Relaxed structures from a DFT study of interstitial H near the interface of pseudomorphic Al0.25Ga0.75N on GaN(0001)

They can include metastable forms and reference structures, such as a clean host or a free molecule. Learned potentials proposed many of the starting structures, and made any amorphous part.

A periodic cell (Al20Ga140HN160, net moment 1 μB), relaxed in r2SCAN:
321
Lattice="12.7344 0 0 0 11.0283 0 0 0 25.7721" pbc="T T T"
N 0.003 1.838 0.705
N 3.187 1.836 0.657
N 6.373 1.839 0.703
N 9.555 1.838 0.659
N 1.592 4.588 0.7
N 4.782 4.586 0.697
N 7.962 4.594 0.703
N 11.147 4.594 0.704
N 0.002 7.353 0.657
N 3.19 7.352 0.709
N 6.379 7.355 0.652
N 9.557 7.355 0.704
N 1.595 10.109 0.703
N 4.782 10.111 0.7
N 7.967 10.109 0.703
N 11.147 10.107 0.706
Ga 1.599 0.923 1.326
Ga 4.776 0.924 1.325
Ga 7.97 0.922 1.327
Ga 11.14 0.92 1.328
Ga 0 3.673 1.338
Ga 3.186 3.667 1.322
Ga 6.374 3.673 1.335
Ga 9.555 3.669 1.328
Ga 1.582 6.428 1.308
Ga 4.8 6.427 1.294
Ga 7.963 6.435 1.324
Ga 11.15 6.434 1.326
Ga 0.004 9.184 1.329
Ga 3.19 9.201 1.32
Ga 6.375 9.187 1.322
Ga 9.556 9.19 1.339
N 1.599 0.919 3.286
N 4.778 0.922 3.284
N 7.966 0.92 3.285
N 11.144 0.917 3.286
N 0.001 3.673 3.293
N 3.186 3.672 3.283
N 6.373 3.674 3.29
N 9.553 3.673 3.285
N 1.596 6.426 3.274
N 4.813 6.416 3.261
N 7.966 6.435 3.283
N 11.15 6.432 3.286
N 0.01 9.184 3.291
N 3.196 9.19 3.282
N 6.374 9.191 3.282
N 9.558 9.191 3.293
Ga 3.226 7.327 3.773
Ga 0 1.834 3.921
Ga 3.188 1.836 3.925
Ga 6.374 1.837 3.919
Ga 9.555 1.838 3.927
Ga 1.593 4.586 3.916
Ga 4.78 4.582 3.909
Ga 7.965 4.596 3.92
Ga 11.142 4.593 3.924
Ga 0 7.346 3.921
Ga 6.385 7.358 3.912
Ga 9.557 7.354 3.92
Ga 1.599 10.114 3.917
Ga 4.787 10.115 3.916
Ga 7.967 10.113 3.922
Ga 11.149 10.109 3.925
H 2.212 7.924 5.506
N 3.056 7.424 5.828
N 3.185 1.837 5.883
N 9.551 1.841 5.882
N 12.729 1.828 5.878
N 6.371 1.855 5.877
N 1.581 4.563 5.878
N 4.752 4.615 5.871
N 7.953 4.605 5.878
N 11.137 4.596 5.881
N 0.008 7.343 5.89
N 6.343 7.368 5.873
N 9.542 7.358 5.878
N 1.607 10.103 5.888
N 4.802 10.135 5.878
N 7.964 10.116 5.879
N 11.15 10.104 5.882
Ga 1.585 0.928 6.524
Ga 4.79 0.948 6.526
Ga 7.961 0.927 6.522
Ga 11.137 0.914 6.523
Ga 3.176 3.665 6.529
Ga 6.369 3.685 6.52
Ga 9.544 3.678 6.521
Ga 12.711 3.653 6.525
Ga 4.828 6.407 6.538
Ga 7.959 6.438 6.52
Ga 11.125 6.433 6.522
Ga 6.382 9.207 6.528
Ga 9.553 9.195 6.523
Ga 12.732 9.192 6.536
Ga 1.502 6.326 6.598
Ga 3.237 9.323 6.6
N 1.589 0.922 8.477
N 4.776 0.926 8.478
N 7.955 0.926 8.475
N 11.139 0.92 8.476
N 3.177 3.679 8.479
N 6.358 3.688 8.474
N 9.544 3.682 8.475
N 12.728 3.676 8.48
N 1.581 6.425 8.507
N 4.753 6.449 8.458
N 7.948 6.441 8.471
N 11.136 6.437 8.476
N 0.001 9.192 8.484
N 3.189 9.206 8.511
N 6.366 9.199 8.478
N 9.549 9.194 8.478
Ga 3.182 1.838 9.121
Ga 6.368 1.847 9.12
Ga 9.548 1.843 9.116
Ga 12.728 1.837 9.122
Ga 1.585 4.578 9.143
Ga 4.765 4.597 9.121
Ga 7.956 4.602 9.117
Ga 11.134 4.598 9.12
Ga 3.171 7.359 9.13
Ga 6.364 7.364 9.118
Ga 9.543 7.356 9.119
Ga 12.716 7.358 9.133
Ga 1.578 10.122 9.136
Ga 4.793 10.127 9.144
Ga 7.961 10.118 9.12
Ga 11.139 10.114 9.122
N 3.181 1.842 11.071
N 6.364 1.842 11.073
N 9.548 1.842 11.067
N 12.731 1.838 11.075
N 1.589 4.596 11.086
N 4.768 4.604 11.07
N 7.957 4.602 11.07
N 11.136 4.6 11.073
N 3.178 7.354 11.075
N 6.359 7.356 11.064
N 9.545 7.353 11.072
N 12.728 7.356 11.076
N 1.585 10.115 11.082
N 4.778 10.117 11.086
N 7.954 10.115 11.073
N 11.142 10.114 11.075
Ga 1.59 0.926 11.721
Ga 4.773 0.929 11.721
Ga 7.958 0.925 11.714
Ga 11.136 0.923 11.716
Ga 3.182 3.676 11.721
Ga 6.364 3.682 11.703
Ga 9.546 3.678 11.713
Ga 12.726 3.677 11.709
Ga 1.584 6.437 11.72
Ga 4.772 6.439 11.719
Ga 7.953 6.438 11.713
Ga 11.136 6.436 11.718
Ga 3.181 9.196 11.71
Ga 6.368 9.192 11.72
Ga 9.547 9.194 11.704
Ga 12.729 9.193 11.722
N 6.364 3.68 13.648
N 9.549 9.193 13.649
N 1.621 0.941 13.676
N 4.743 0.941 13.677
N 7.988 0.94 13.672
N 11.109 0.94 13.673
N 3.183 3.643 13.676
N 9.548 3.643 13.672
N 12.731 3.679 13.653
N 1.559 6.454 13.676
N 4.804 6.455 13.674
N 7.925 6.454 13.671
N 11.171 6.454 13.674
N 3.182 9.193 13.652
N 6.366 9.156 13.675
N 12.732 9.157 13.677
Al 3.182 1.841 14.281
Ga 6.367 1.843 14.291
Al 9.549 1.841 14.277
Ga 12.732 1.841 14.292
Ga 1.589 4.597 14.292
Ga 4.775 4.598 14.292
Ga 7.957 4.598 14.289
Ga 11.139 4.598 14.291
Ga 3.181 7.356 14.293
Al 6.366 7.355 14.279
Ga 9.548 7.356 14.29
Al 12.731 7.355 14.279
Ga 1.59 10.112 14.293
Ga 4.774 10.112 14.291
Ga 7.959 10.113 14.29
Ga 11.139 10.112 14.291
N 3.183 1.841 16.172
N 9.55 1.841 16.169
N -0.001 1.876 16.246
N 6.367 1.877 16.245
N 1.56 4.579 16.246
N 4.806 4.58 16.246
N 7.927 4.58 16.244
N 11.172 4.58 16.246
N -0.001 7.354 16.171
N 3.183 7.39 16.246
N 6.366 7.354 16.17
N 9.549 7.39 16.245
N 1.622 10.094 16.247
N 4.744 10.094 16.246
N 7.989 10.094 16.245
N 11.111 10.094 16.246
Ga 1.597 0.925 16.849
Ga 4.769 0.925 16.849
Ga 7.965 0.925 16.848
Ga 11.135 0.925 16.849
Ga 3.183 3.671 16.849
Al 6.367 3.679 16.845
Ga 9.55 3.671 16.848
Al 12.733 3.678 16.845
Ga 1.585 6.439 16.849
Ga 4.781 6.439 16.849
Ga 7.952 6.439 16.848
Ga 11.147 6.439 16.848
Ga -0.001 9.185 16.849
Al 3.183 9.193 16.845
Ga 6.367 9.185 16.849
Al 9.55 9.192 16.844
N 0 3.678 18.735
N 6.368 3.678 18.735
N 3.184 9.192 18.735
N 9.551 9.192 18.734
N 1.625 0.94 18.805
N 4.743 0.94 18.804
N 7.993 0.94 18.804
N 11.11 0.94 18.804
N 3.184 3.64 18.805
N 9.551 3.639 18.804
N 1.559 6.454 18.805
N 4.809 6.454 18.805
N 7.927 6.454 18.804
N 11.176 6.454 18.804
N 0 9.153 18.805
N 6.368 9.153 18.804
Ga 0 1.846 19.407
Al 3.184 1.839 19.405
Ga 6.368 1.846 19.406
Al 9.552 1.84 19.406
Ga 1.586 4.593 19.407
Ga 4.782 4.593 19.407
Ga 7.954 4.593 19.406
Ga 11.149 4.593 19.407
Al 0.001 7.354 19.406
Ga 3.184 7.36 19.407
Al 6.368 7.354 19.406
Ga 9.552 7.361 19.407
Ga 1.598 10.107 19.407
Ga 4.77 10.107 19.407
Ga 7.966 10.108 19.406
Ga 11.137 10.107 19.407
N 3.185 1.838 21.293
N 9.553 1.839 21.294
N 0.002 7.353 21.294
N 6.37 7.353 21.294
N 0.002 1.877 21.364
N 6.37 1.877 21.363
N 1.56 4.577 21.365
N 4.81 4.577 21.364
N 7.928 4.577 21.363
N 11.177 4.577 21.364
N 3.186 7.391 21.365
N 9.553 7.391 21.363
N 1.627 10.091 21.365
N 4.744 10.091 21.364
N 7.995 10.091 21.363
N 11.111 10.091 21.364
Ga 1.6 0.924 21.965
Ga 4.771 0.924 21.964
Ga 7.968 0.924 21.965
Ga 11.138 0.923 21.966
Al 0.001 3.676 21.966
Ga 3.185 3.669 21.963
Al 6.37 3.676 21.965
Ga 9.553 3.669 21.966
Ga 1.587 6.438 21.966
Ga 4.784 6.438 21.965
Ga 7.956 6.437 21.964
Ga 11.151 6.437 21.965
Ga 0.001 9.184 21.965
Al 3.185 9.191 21.967
Ga 6.37 9.184 21.964
Al 9.553 9.191 21.966
N 1.629 0.94 23.922
N 4.744 0.94 23.921
N 7.998 0.94 23.922
N 11.111 0.939 23.923
N 3.186 3.634 23.92
N 9.554 3.636 23.922
N 0.001 3.675 23.858
N 6.372 3.675 23.857
N 1.56 6.453 23.924
N 4.814 6.453 23.924
N 7.929 6.453 23.921
N 11.181 6.453 23.922
N 0.003 9.15 23.922
N 3.187 9.191 23.861
N 6.372 9.151 23.92
N 9.555 9.19 23.859
Ga 0.002 1.842 24.523
Al 3.187 1.837 24.53
Ga 6.372 1.842 24.521
Al 9.554 1.838 24.532
Ga 1.59 4.59 24.518
Ga 4.783 4.589 24.515
Ga 7.959 4.593 24.521
Ga 11.149 4.593 24.523
Al 0.001 7.353 24.529
Ga 3.187 7.356 24.52
Al 6.375 7.354 24.525
Ga 9.555 7.357 24.522
Ga 1.597 10.108 24.52
Ga 4.778 10.109 24.517
Ga 7.968 10.108 24.522
Ga 11.142 10.107 24.524

A periodic cell (Al20Ga140HN160, net moment 1 μB), relaxed in r2SCAN:
321
Lattice="12.7344 0 0 0 11.0283 0 0 0 25.7721" pbc="T T T"
N 3.178 1.837 0.657
N 6.363 1.838 0.703
N 9.548 1.836 0.659
N 12.73 1.84 0.704
N 1.585 4.594 0.703
N 4.772 4.586 0.697
N 7.955 4.588 0.7
N 11.141 4.594 0.704
N 3.172 7.357 0.697
N 6.361 7.35 0.662
N 9.549 7.354 0.703
N 12.728 7.353 0.658
N 1.586 10.109 0.703
N 4.765 10.111 0.699
N 7.958 10.109 0.703
N 11.135 10.107 0.705
Ga 1.591 0.922 1.327
Ga 4.764 0.924 1.324
Ga 7.961 0.923 1.325
Ga 11.134 0.92 1.328
Ga 3.176 3.667 1.323
Ga 6.364 3.673 1.334
Ga 9.55 3.667 1.326
Ga 12.73 3.675 1.339
Ga 1.577 6.435 1.323
Ga 4.761 6.427 1.294
Ga 7.958 6.428 1.308
Ga 11.145 6.434 1.326
Ga 3.175 9.193 1.334
Ga 6.36 9.195 1.308
Ga 9.546 9.189 1.34
Ga 12.728 9.184 1.327
N 1.589 0.92 3.284
N 4.769 0.921 3.284
N 7.956 0.918 3.286
N 11.138 0.917 3.286
N 3.178 3.672 3.283
N 6.365 3.674 3.29
N 9.55 3.671 3.285
N 12.732 3.675 3.293
N 1.581 6.435 3.283
N 4.742 6.417 3.262
N 7.951 6.426 3.275
N 11.139 6.432 3.286
N 3.177 9.192 3.29
N 6.355 9.188 3.275
N 9.541 9.186 3.299
N 12.727 9.188 3.285
Ga 6.325 7.329 3.779
Ga 3.176 1.838 3.923
Ga 6.363 1.835 3.922
Ga 9.551 1.834 3.924
Ga 12.73 1.837 3.923
Ga 1.588 4.596 3.92
Ga 4.769 4.582 3.909
Ga 7.96 4.586 3.916
Ga 11.141 4.592 3.924
Ga 9.55 7.345 3.918
Ga 3.166 7.357 3.908
Ga 12.728 7.354 3.924
Ga 1.582 10.113 3.921
Ga 4.765 10.115 3.915
Ga 7.951 10.114 3.917
Ga 11.138 10.108 3.925
H 7.342 7.92 5.515
N 6.492 7.424 5.83
N -0.001 1.841 5.88
N 6.365 1.836 5.881
N 9.556 1.827 5.88
N 3.179 1.855 5.879
N 1.598 4.605 5.878
N 4.798 4.614 5.871
N 7.97 4.562 5.878
N 11.146 4.596 5.881
N 9.541 7.343 5.888
N 0.008 7.358 5.88
N 3.208 7.367 5.871
N 1.585 10.116 5.879
N 4.747 10.136 5.878
N 7.942 10.103 5.888
N 11.135 10.104 5.882
Ga 1.588 0.927 6.522
Ga 4.761 0.948 6.526
Ga 7.964 0.928 6.524
Ga 11.149 0.914 6.523
Ga 0.006 3.678 6.521
Ga 3.182 3.685 6.52
Ga 6.374 3.664 6.529
Ga 9.574 3.653 6.525
Ga 1.593 6.438 6.52
Ga 4.722 6.406 6.538
Ga 11.159 6.433 6.522
Ga 3.167 9.207 6.528
Ga 9.552 9.192 6.537
Ga 12.731 9.195 6.523
Ga 8.05 6.324 6.599
Ga 6.313 9.323 6.6
N 1.596 0.926 8.475
N 4.777 0.926 8.478
N 7.963 0.922 8.477
N 11.148 0.92 8.477
N 0.008 3.681 8.477
N 3.194 3.688 8.472
N 6.375 3.678 8.481
N 9.558 3.676 8.478
N 1.605 6.441 8.471
N 4.799 6.449 8.458
N 7.971 6.424 8.508
N 11.15 6.436 8.476
N 0.003 9.194 8.476
N 3.186 9.198 8.48
N 6.363 9.206 8.509
N 9.551 9.191 8.487
Ga 0.004 1.842 9.118
Ga 3.184 1.848 9.118
Ga 6.37 1.837 9.124
Ga 9.559 1.838 9.12
Ga 1.599 4.602 9.117
Ga 4.785 4.597 9.121
Ga 7.969 4.578 9.144
Ga 11.15 4.598 9.12
Ga 0.009 7.357 9.116
Ga 3.188 7.363 9.121
Ga 6.381 7.361 9.128
Ga 9.57 7.357 9.136
Ga 1.589 10.118 9.12
Ga 4.761 10.127 9.144
Ga 7.971 10.122 9.136
Ga 11.15 10.114 9.123
N 0.003 1.839 11.072
N 3.186 1.845 11.068
N 6.37 1.839 11.076
N 9.554 1.841 11.07
N 1.598 4.602 11.07
N 4.778 4.604 11.07
N 7.966 4.596 11.086
N 11.144 4.6 11.074
N 0.006 7.356 11.067
N 3.191 7.354 11.07
N 6.373 7.357 11.07
N 9.557 7.353 11.082
N 1.592 10.115 11.073
N 4.777 10.117 11.086
N 7.96 10.115 11.082
N 11.148 10.114 11.075
Ga 1.596 0.925 11.714
Ga 4.774 0.929 11.721
Ga 7.964 0.926 11.721
Ga 11.145 0.923 11.716
Ga 0.005 3.68 11.702
Ga 3.186 3.681 11.714
Ga 6.369 3.678 11.71
Ga 9.559 3.675 11.721
Ga 1.595 6.438 11.714
Ga 4.781 6.439 11.719
Ga 7.963 6.437 11.721
Ga 11.152 6.436 11.718
Ga 0.003 9.192 11.716
Ga 3.182 9.194 11.709
Ga 6.37 9.194 11.721
Ga 9.556 9.195 11.711
N 0.003 3.679 13.648
N 1.626 0.941 13.672
N 4.746 0.941 13.677
N 7.992 0.941 13.677
N 11.114 0.94 13.674
N 3.187 3.644 13.672
N 9.555 3.643 13.677
N 6.369 3.679 13.652
N 1.564 6.455 13.671
N 4.81 6.455 13.674
N 7.93 6.454 13.676
N 11.178 6.454 13.675
N 0.002 9.157 13.673
N 3.185 9.193 13.652
N 6.369 9.157 13.676
N 9.553 9.193 13.653
Ga 0.003 1.842 14.289
Al 3.185 1.842 14.278
Ga 6.369 1.842 14.294
Al 9.554 1.841 14.28
Ga 1.594 4.598 14.289
Ga 4.777 4.598 14.292
Ga 7.962 4.597 14.292
Ga 11.147 4.598 14.291
Al 0.003 7.355 14.278
Ga 3.186 7.355 14.292
Al 6.37 7.355 14.28
Ga 9.555 7.355 14.292
Ga 1.593 10.113 14.291
Ga 4.776 10.112 14.292
Ga 7.962 10.112 14.293
Ga 11.145 10.112 14.291
N 3.184 1.841 16.17
N 9.552 1.84 16.171
N 0.001 1.877 16.244
N 6.368 1.876 16.247
N 1.562 4.58 16.244
N 4.807 4.58 16.246
N 7.929 4.579 16.246
N 11.175 4.58 16.246
N 0.002 7.355 16.169
N 3.185 7.39 16.246
N 6.368 7.354 16.171
N 9.552 7.39 16.246
N 1.623 10.094 16.245
N 4.745 10.094 16.246
N 7.991 10.094 16.247
N 11.113 10.094 16.246
Ga 1.598 0.925 16.848
Ga 4.769 0.925 16.849
Ga 7.966 0.925 16.849
Ga 11.138 0.925 16.849
Al 0.001 3.678 16.844
Ga 3.184 3.672 16.849
Al 6.368 3.679 16.845
Ga 9.552 3.671 16.849
Ga 1.586 6.439 16.848
Ga 4.782 6.439 16.849
Ga 7.954 6.439 16.849
Ga 11.15 6.439 16.848
Ga 0.001 9.185 16.848
Al 3.184 9.193 16.845
Ga 6.367 9.186 16.849
Al 9.552 9.192 16.845
N -0.001 3.678 18.734
N 6.367 3.678 18.735
N 3.183 9.192 18.735
N 9.55 9.192 18.735
N 1.624 0.94 18.803
N 4.741 0.94 18.804
N 7.992 0.94 18.805
N 11.109 0.94 18.804
N 3.183 3.639 18.804
N 9.55 3.639 18.804
N 1.558 6.454 18.804
N 4.808 6.454 18.805
N 7.925 6.454 18.805
N 11.175 6.454 18.804
N -0.001 9.153 18.804
N 6.366 9.153 18.805
Ga -0.001 1.846 19.407
Al 3.182 1.839 19.405
Ga 6.367 1.846 19.406
Al 9.55 1.839 19.406
Ga 1.585 4.593 19.406
Ga 4.78 4.593 19.407
Ga 7.953 4.593 19.407
Ga 11.148 4.593 19.406
Al -0.001 7.354 19.405
Ga 3.183 7.36 19.407
Al 6.367 7.354 19.406
Ga 9.55 7.36 19.407
Ga 1.596 10.108 19.406
Ga 4.769 10.107 19.407
Ga 7.964 10.107 19.407
Ga 11.136 10.107 19.407
N 3.181 1.839 21.293
N 9.549 1.839 21.294
N 6.365 7.353 21.295
N 12.732 7.353 21.293
N 6.365 1.876 21.363
N 12.732 1.877 21.364
N 1.556 4.577 21.363
N 4.806 4.577 21.364
N 7.924 4.577 21.364
N 11.174 4.577 21.363
N 3.181 7.391 21.364
N 9.549 7.391 21.364
N 1.622 10.091 21.363
N 4.74 10.091 21.364
N 7.99 10.091 21.365
N 11.107 10.091 21.364
Ga 1.596 0.923 21.965
Ga 4.766 0.924 21.964
Ga 7.964 0.924 21.965
Ga 11.134 0.923 21.966
Ga 3.18 3.669 21.964
Al 6.365 3.676 21.964
Ga 9.55 3.669 21.965
Al 12.732 3.676 21.966
Ga 1.582 6.437 21.964
Ga 4.779 6.438 21.965
Ga 7.951 6.437 21.965
Ga 11.147 6.437 21.965
Al 3.18 9.192 21.964
Ga 6.365 9.184 21.965
Al 9.549 9.191 21.966
Ga 12.732 9.184 21.965
N 1.622 0.939 23.921
N 4.737 0.94 23.92
N 7.991 0.94 23.922
N 11.105 0.939 23.922
N 3.178 3.635 23.92
N 9.549 3.635 23.921
N 6.364 3.674 23.856
N 12.731 3.676 23.858
N 1.551 6.453 23.92
N 4.806 6.453 23.923
N 7.921 6.453 23.924
N 11.174 6.453 23.922
N 12.73 9.15 23.922
N 3.178 9.192 23.856
N 6.363 9.15 23.924
N 9.548 9.19 23.858
Al 3.179 1.838 24.53
Ga 6.364 1.841 24.52
Al 9.548 1.837 24.531
Ga 12.731 1.842 24.523
Ga 1.583 4.593 24.521
Ga 4.775 4.589 24.515
Ga 7.953 4.59 24.517
Ga 11.143 4.593 24.522
Ga 3.176 7.358 24.515
Al 6.363 7.352 24.529
Ga 9.549 7.357 24.52
Al 12.73 7.352 24.53
Ga 1.59 10.108 24.521
Ga 4.766 10.109 24.517
Ga 7.961 10.108 24.519
Ga 11.135 10.107 24.523

A periodic cell (Al20Ga140HN160, charge +1), relaxed in HSE06:
321
Lattice="12.7344 0 0 0 11.0283 0 0 0 25.7721" pbc="T T T"
N 6.396 7.363 0.64
N 12.706 7.363 0.64
N 3.184 1.834 0.661
N 6.375 1.839 0.704
N 9.551 1.839 0.663
N 12.727 1.839 0.704
N 1.583 4.563 0.683
N 4.784 4.563 0.683
N 7.958 4.596 0.707
N 11.143 4.596 0.707
N 9.551 7.358 0.704
N 1.57 10.127 0.683
N 4.797 10.127 0.684
N 7.964 10.109 0.706
N 11.138 10.109 0.706
N 3.184 7.354 0.801
Ga 1.503 6.387 1.239
Ga 4.864 6.387 1.239
Ga 1.587 0.936 1.329
Ga 4.78 0.936 1.329
Ga 7.968 0.92 1.331
Ga 11.133 0.92 1.331
Ga 3.184 3.663 1.324
Ga 6.381 3.665 1.343
Ga 9.551 3.669 1.33
Ga 12.721 3.665 1.343
Ga 7.97 6.434 1.331
Ga 11.132 6.434 1.331
Ga 6.376 9.19 1.326
Ga 9.551 9.191 1.343
Ga 12.725 9.19 1.325
Ga 3.184 9.288 1.255
N 1.553 6.412 3.23
N 4.814 6.412 3.23
Ga 3.184 7.347 3.186
N 3.183 9.227 3.242
N 1.594 0.918 3.289
N 4.773 0.918 3.289
N 7.96 0.919 3.289
N 11.141 0.919 3.289
N 0.002 3.676 3.297
N 3.183 3.677 3.284
N 6.365 3.676 3.297
N 9.551 3.674 3.289
N 7.955 6.435 3.289
N 11.146 6.435 3.289
N 0.004 9.186 3.285
N 6.363 9.186 3.285
N 9.551 9.19 3.297
Ga 3.184 1.836 3.933
Ga 6.37 1.836 3.929
Ga 9.551 1.838 3.933
Ga 12.732 1.836 3.929
Ga 1.594 4.586 3.93
Ga 4.773 4.586 3.93
Ga 7.961 4.595 3.93
Ga 11.14 4.595 3.93
Ga 6.373 7.358 3.933
Ga 9.551 7.353 3.93
Ga 12.728 7.358 3.934
Ga 1.583 10.111 3.931
Ga 4.784 10.111 3.931
Ga 7.96 10.111 3.929
Ga 11.141 10.111 3.929
H 3.184 7.374 5.136
N 0 1.838 5.884
N 3.184 1.843 5.887
N 6.368 1.838 5.884
N 9.551 1.837 5.886
N 1.592 4.602 5.885
N 4.775 4.602 5.885
N 7.959 4.597 5.885
N 11.143 4.597 5.885
N 0.005 7.35 5.886
N 6.362 7.35 5.886
N 9.551 7.354 5.884
N 1.597 10.109 5.886
N 4.77 10.109 5.886
N 7.955 10.107 5.885
N 11.147 10.107 5.885
N 3.184 7.356 6.141
Ga 1.588 0.927 6.529
Ga 4.779 0.927 6.529
Ga 7.96 0.918 6.527
Ga 11.142 0.918 6.527
Ga 3.184 3.679 6.534
Ga 6.372 3.672 6.528
Ga 9.551 3.675 6.527
Ga 12.729 3.672 6.528
Ga 7.966 6.433 6.528
Ga 11.136 6.433 6.528
Ga 0 9.192 6.534
Ga 6.367 9.192 6.534
Ga 9.551 9.192 6.527
Ga 1.538 6.403 6.591
Ga 4.829 6.403 6.591
Ga 3.184 9.257 6.597
N 1.591 0.92 8.481
N 4.776 0.92 8.481
N 7.959 0.919 8.479
N 11.143 0.919 8.479
N 0.001 3.677 8.482
N 3.184 3.679 8.485
N 6.366 3.677 8.482
N 9.551 3.678 8.479
N 1.582 6.428 8.52
N 4.785 6.428 8.52
N 7.959 6.435 8.48
N 11.143 6.435 8.48
N 0.002 9.19 8.485
N 3.184 9.204 8.526
N 6.365 9.19 8.485
N 9.551 9.191 8.482
Ga 3.184 1.838 9.123
Ga 6.37 1.838 9.124
Ga 9.551 1.839 9.119
Ga 12.732 1.838 9.124
Ga 1.591 4.586 9.143
Ga 4.777 4.586 9.143
Ga 7.961 4.597 9.123
Ga 11.141 4.597 9.123
Ga 3.184 7.352 9.144
Ga 6.377 7.356 9.14
Ga 9.551 7.352 9.123
Ga 12.725 7.356 9.14
Ga 1.582 10.118 9.144
Ga 4.785 10.118 9.144
Ga 7.96 10.111 9.123
Ga 11.142 10.111 9.123
N 0 1.836 11.077
N 3.184 1.838 11.073
N 6.368 1.836 11.077
N 9.551 1.839 11.069
N 1.594 4.594 11.089
N 4.773 4.594 11.089
N 7.961 4.598 11.076
N 11.141 4.598 11.076
N 9.551 7.35 11.077
N 3.184 7.35 11.09
N 6.37 7.355 11.084
N 12.732 7.355 11.084
N 1.586 10.114 11.09
N 4.781 10.113 11.09
N 7.957 10.111 11.076
N 11.145 10.111 11.076
Ga 1.593 0.924 11.725
Ga 4.775 0.924 11.725
Ga 7.962 0.921 11.718
Ga 11.14 0.921 11.718
Ga 3.184 3.671 11.728
Ga 6.37 3.675 11.712
Ga 9.551 3.674 11.717
Ga 12.731 3.675 11.712
Ga 1.588 6.434 11.726
Ga 4.779 6.434 11.726
Ga 7.96 6.434 11.723
Ga 11.142 6.434 11.723
Ga 3.184 9.193 11.715
Ga 6.371 9.191 11.728
Ga 9.551 9.191 11.707
Ga 12.731 9.191 11.728
N 1.622 0.939 13.681
N 4.745 0.938 13.681
N 7.989 0.937 13.675
N 11.112 0.937 13.675
N 3.183 3.641 13.683
N 9.551 3.642 13.675
N 6.368 3.676 13.656
N 12.733 3.676 13.656
N 1.561 6.451 13.682
N 4.806 6.451 13.682
N 7.93 6.451 13.679
N 11.172 6.451 13.679
N -0.001 9.157 13.682
N 3.183 9.191 13.659
N 6.368 9.157 13.682
N 9.55 9.191 13.653
Ga -0.001 1.84 14.296
Al 3.184 1.839 14.285
Ga 6.368 1.84 14.296
Al 9.551 1.839 14.278
Ga 1.589 4.594 14.297
Ga 4.778 4.595 14.297
Ga 7.958 4.594 14.295
Ga 11.143 4.595 14.295
Al -0.001 7.353 14.283
Ga 3.184 7.355 14.298
Al 6.368 7.353 14.283
Ga 9.551 7.355 14.296
Ga 1.593 10.11 14.297
Ga 4.774 10.11 14.297
Ga 7.962 10.11 14.295
Ga 11.14 10.11 14.295
N 3.184 1.839 16.178
N 9.551 1.839 16.172
N 7.929 4.578 16.25
N 11.173 4.578 16.25
N 0 7.353 16.177
N 6.367 7.353 16.177
N 7.989 10.092 16.25
N 11.112 10.092 16.25
N 0 1.874 16.25
N 6.367 1.874 16.25
N 1.561 4.578 16.252
N 4.806 4.579 16.252
N 3.184 7.388 16.253
N 9.551 7.388 16.25
N 1.622 10.092 16.252
N 4.745 10.092 16.252
Ga 7.967 0.924 16.849
Ga 11.134 0.924 16.849
Al 0 3.677 16.847
Al 6.367 3.677 16.847
Ga 9.551 3.668 16.849
Al 3.183 9.191 16.849
Al 9.551 9.191 16.846
Ga 1.598 0.923 16.851
Ga 4.769 0.923 16.851
Ga 3.183 3.669 16.852
Ga 1.585 6.438 16.853
Ga 4.782 6.438 16.853
Ga 7.952 6.438 16.851
Ga 11.15 6.438 16.851
Ga 0 9.182 16.852
Ga 6.367 9.182 16.852
N 0 3.677 18.74
N 6.366 3.677 18.74
N 3.183 9.19 18.743
N 9.55 9.191 18.738
N 1.624 0.937 18.809
N 4.743 0.937 18.809
N 7.992 0.939 18.806
N 11.109 0.938 18.806
N 3.183 3.64 18.811
N 9.55 3.638 18.806
N 1.56 6.453 18.812
N 4.807 6.453 18.812
N 7.926 6.452 18.809
N 11.175 6.453 18.809
N 0 9.153 18.811
N 6.367 9.153 18.811
Al 3.184 1.838 19.403
Ga 6.368 1.846 19.404
Al 9.551 1.839 19.405
Ga 12.733 1.846 19.404
Ga 1.584 4.593 19.408
Ga 4.783 4.593 19.408
Ga 7.953 4.591 19.404
Ga 11.148 4.591 19.404
Al 0 7.352 19.408
Ga 3.184 7.36 19.411
Al 6.367 7.352 19.408
Ga 9.551 7.361 19.404
Ga 1.599 10.106 19.409
Ga 4.768 10.105 19.409
Ga 7.967 10.107 19.404
Ga 11.135 10.107 19.404
N 3.184 1.838 21.294
N 9.551 1.838 21.297
N 0.002 7.351 21.302
N 6.366 7.351 21.302
N 6.369 1.875 21.364
N 12.733 1.875 21.364
N 1.558 4.579 21.372
N 4.809 4.579 21.372
N 7.929 4.576 21.364
N 11.173 4.576 21.364
N 3.184 7.39 21.377
N 9.551 7.391 21.364
N 1.626 10.09 21.372
N 4.741 10.09 21.372
N 7.993 10.092 21.364
N 11.108 10.092 21.364
Ga 1.598 0.927 21.958
Ga 4.769 0.927 21.958
Ga 7.968 0.924 21.963
Ga 11.134 0.923 21.963
Ga 3.183 3.665 21.956
Al 6.372 3.675 21.961
Ga 9.55 3.667 21.964
Al 12.729 3.675 21.961
Ga 1.585 6.438 21.969
Ga 4.782 6.438 21.969
Ga 7.955 6.435 21.959
Ga 11.146 6.435 21.959
Al 3.183 9.19 21.973
Ga 6.371 9.184 21.957
Al 9.55 9.191 21.964
Ga 12.73 9.184 21.956
N 1.624 0.945 23.919
N 4.743 0.945 23.919
N 7.995 0.939 23.924
N 11.106 0.939 23.924
N 3.183 3.63 23.915
N 9.55 3.636 23.925
N 6.374 3.673 23.856
N 12.727 3.673 23.856
N 7.929 6.45 23.918
N 11.172 6.45 23.918
N 1.56 6.454 23.946
N 4.807 6.454 23.946
N 3.183 9.187 23.882
N 6.373 9.154 23.916
N 9.55 9.189 23.861
N 12.728 9.154 23.916
Al 3.184 1.835 24.527
Ga 6.373 1.842 24.519
Al 9.551 1.839 24.532
Ga 12.729 1.842 24.519
Ga 1.584 4.574 24.499
Ga 4.783 4.574 24.499
Ga 7.958 4.592 24.52
Ga 11.144 4.593 24.52
Ga 3.184 7.356 24.531
Al 6.383 7.359 24.512
Ga 9.551 7.357 24.518
Al 12.718 7.359 24.512
Ga 1.58 10.117 24.499
Ga 4.787 10.117 24.5
Ga 7.968 10.109 24.52
Ga 11.133 10.109 24.52
